Relaxed structures: Al0.9375Ga0.0625N/AlN on AlN(0001)

Each layer is strained to the substrate's lattice, and an alloy is one quasirandom cell.

A superlattice of the two layers (Al47GaN48), relaxed in r2SCAN:
96
Lattice="6.204 0 0 -3.102 5.3728 0 0 0 29.8791" pbc="T T T"
N 1.551 0.895 0.643
N 4.653 0.895 0.643
N 0 3.582 0.643
N 3.102 3.582 0.643
Al 0 1.791 1.232
Al 3.102 1.791 1.234
Al -1.551 4.477 1.234
Al 1.551 4.477 1.234
N 0 1.791 3.128
N 3.102 1.791 3.132
N -1.551 4.477 3.132
N 1.551 4.477 3.132
Al 1.55 0.896 3.721
Al 4.654 0.896 3.721
Al 0 3.581 3.721
Al 3.102 3.582 3.724
N 1.549 0.897 5.617
N 4.655 0.897 5.617
N 0 3.579 5.617
N 3.102 3.582 5.625
Al 0 1.791 6.215
Al 3.102 1.788 6.207
Al -1.548 4.479 6.207
Al 1.548 4.479 6.207
N 0 1.791 8.123
N 3.102 1.751 8.103
N -1.517 4.497 8.103
N 1.517 4.497 8.103
Al 1.55 0.896 8.716
Al 4.654 0.896 8.716
Al 0 3.581 8.716
Ga 3.102 3.582 8.726
N 1.551 0.895 10.619
N 4.653 0.895 10.619
N 0 3.582 10.619
N 3.102 3.582 10.682
Al 0 1.791 11.213
Al 3.102 1.783 11.226
Al -1.544 4.481 11.226
Al 1.544 4.481 11.226
N 0 1.791 13.115
N 3.102 1.787 13.123
N -1.548 4.479 13.123
N 1.548 4.479 13.123
Al 1.55 0.896 13.712
Al 4.654 0.896 13.712
Al 0 3.581 13.712
Al 3.102 3.582 13.705
N 1.55 0.896 15.608
N 4.654 0.896 15.608
N 0 3.581 15.608
N 3.102 3.582 15.604
Al 0 1.791 16.199
Al 3.102 1.792 16.195
Al -1.552 4.477 16.195
Al 1.552 4.477 16.195
N 0 1.791 18.094
N 3.102 1.791 18.092
N -1.551 4.477 18.092
N 1.551 4.477 18.092
Al 1.551 0.895 18.681
Al 4.653 0.895 18.681
Al 0 3.582 18.681
Al 3.102 3.582 18.681
N 1.551 0.895 20.578
N 4.653 0.895 20.578
N 0 3.582 20.578
N 3.102 3.582 20.578
Al 0 1.791 21.166
Al 3.102 1.791 21.166
Al -1.551 4.477 21.166
Al 1.551 4.477 21.166
N 0 1.791 23.063
N 3.102 1.791 23.063
N -1.551 4.477 23.063
N 1.551 4.477 23.063
Al 1.551 0.895 23.652
Al 4.653 0.895 23.652
Al 0 3.582 23.652
Al 3.102 3.582 23.651
N 1.551 0.895 25.549
N 4.653 0.895 25.549
N 0 3.582 25.549
N 3.102 3.582 25.548
Al 0 1.791 26.138
Al 3.102 1.791 26.138
Al -1.551 4.477 26.138
Al 1.551 4.477 26.138
N 0 1.791 28.035
N 3.102 1.791 28.035
N -1.551 4.477 28.035
N 1.551 4.477 28.035
Al 1.551 0.895 28.625
Al 4.653 0.895 28.625
Al 0 3.582 28.625
Al 3.102 3.582 28.625

A superlattice of the two layers (Al47GaN48), relaxed in r2SCAN:
96
Lattice="6.204 0 0 -3.102 5.3728 0 0 0 29.8791" pbc="T T T"
N 0 1.791 0.638
N 3.102 1.791 0.642
N -1.551 4.477 0.642
N 1.551 4.477 0.642
Al 1.55 0.896 1.231
Al 4.654 0.896 1.231
Al 0 3.581 1.231
Al 3.102 3.582 1.234
N 1.549 0.897 3.128
N 4.655 0.897 3.128
N 0 3.58 3.128
N 3.102 3.582 3.134
Al 0 1.791 3.725
Al 3.102 1.788 3.717
Al -1.548 4.479 3.717
Al 1.548 4.479 3.717
N 0 1.791 5.631
N 3.102 1.752 5.612
N -1.517 4.497 5.612
N 1.517 4.497 5.612
Al 1.55 0.896 6.225
Al 4.654 0.896 6.225
Al 0 3.581 6.225
Ga 3.102 3.582 6.235
N 1.551 0.895 8.128
N 4.653 0.895 8.128
N 0 3.582 8.128
N 3.102 3.582 8.191
Al 0 1.791 8.721
Al 3.102 1.783 8.734
Al -1.544 4.481 8.734
Al 1.544 4.481 8.734
N 0 1.791 10.622
N 3.102 1.787 10.63
N -1.548 4.479 10.63
N 1.548 4.479 10.63
Al 1.55 0.896 11.219
Al 4.654 0.896 11.219
Al 0 3.581 11.219
Al 3.102 3.582 11.212
N 1.55 0.896 13.116
N 4.654 0.896 13.116
N 0 3.581 13.116
N 3.102 3.582 13.111
Al 0 1.791 13.706
Al 3.102 1.792 13.702
Al -1.552 4.477 13.702
Al 1.552 4.477 13.702
N 0 1.791 15.6
N 3.102 1.791 15.599
N -1.551 4.477 15.599
N 1.551 4.477 15.599
Al 1.551 0.895 16.188
Al 4.653 0.895 16.188
Al 0 3.582 16.188
Al 3.102 3.582 16.188
N 1.551 0.895 18.085
N 4.653 0.895 18.085
N 0 3.582 18.085
N 3.102 3.582 18.085
Al 0 1.791 18.673
Al 3.102 1.791 18.674
Al -1.551 4.477 18.674
Al 1.551 4.477 18.674
N 0 1.791 20.57
N 3.102 1.791 20.571
N -1.551 4.477 20.571
N 1.551 4.477 20.571
Al 1.551 0.896 21.16
Al 4.653 0.896 21.16
Al 0 3.582 21.16
Al 3.102 3.582 21.16
N 1.551 0.896 23.057
N 4.653 0.896 23.057
N 0 3.582 23.057
N 3.102 3.582 23.057
Al 0 1.791 23.647
Al 3.102 1.791 23.647
Al -1.551 4.477 23.647
Al 1.551 4.477 23.647
N 0 1.791 25.545
N 3.102 1.791 25.544
N -1.551 4.477 25.544
N 1.551 4.477 25.544
Al 1.551 0.895 26.135
Al 4.653 0.895 26.135
Al 0 3.582 26.135
Al 3.102 3.582 26.134
N 1.552 0.895 28.032
N 4.652 0.895 28.032
N 0 3.582 28.032
N 3.102 3.582 28.032
Al 0 1.791 28.622
Al 3.102 1.791 28.623
Al -1.551 4.477 28.623
Al 1.551 4.477 28.623
